Relaxed surfaces of Mg3Rh3Bi (R-3m)

Miller indices refer to the conventional cell with roughly a = 9.0 Å, c = 5.4 Å. A slab's termination, or an adsorbate's site, needn't be the most stable one. Unless it was free, the lattice is the bulk crystal's, which may come from another functional.

A (11-20) slab with CO added as an adsorbate (Bi2CMg6ORh6), relaxed in RPBE with the first 7 atoms held:
16
Lattice="5.5239 0 0 1.8413 5.2318 0 0 0 21.2563" pbc="T T F"
Bi 2.762 0 5.839
Mg 0.921 2.616 6.061
Rh 3.683 2.616 6.184
Rh 1.841 1.308 8.245
Mg 4.603 1.308 8.245
Mg 2.762 3.924 8.245
Rh 5.524 3.924 8.245
Mg 2.764 0.002 10.447
Rh 0.003 0.002 10.497
Bi 0.922 2.618 10.535
Rh 1.925 1.099 12.714
Rh 5.445 4.138 12.713
Mg 4.69 1.418 12.893
Mg 2.68 3.819 12.894
C 2.766 0.002 14.195
O 2.762 0.006 15.389

A (11-20) slab with CO added as an adsorbate (Bi2CMg6ORh6), relaxed in RPBE with the first 7 atoms held:
16
Lattice="5.5239 0 0 1.8413 5.2318 0 0 0 21.2563" pbc="T T F"
Bi 2.762 0 5.839
Mg 0.921 2.616 6.061
Rh 3.683 2.616 6.184
Rh 1.841 1.308 8.245
Mg 4.603 1.308 8.245
Mg 2.762 3.924 8.245
Rh 5.524 3.924 8.245
Mg 2.785 0.028 10.476
Bi 0.925 2.598 10.512
Rh 1.833 5.197 10.509
Rh 1.911 1.277 12.622
Mg 2.882 3.914 12.845
Rh 5.638 3.968 12.843
Mg 4.663 1.306 12.89
C 5.394 4.023 14.683
O 5.282 4.051 15.846
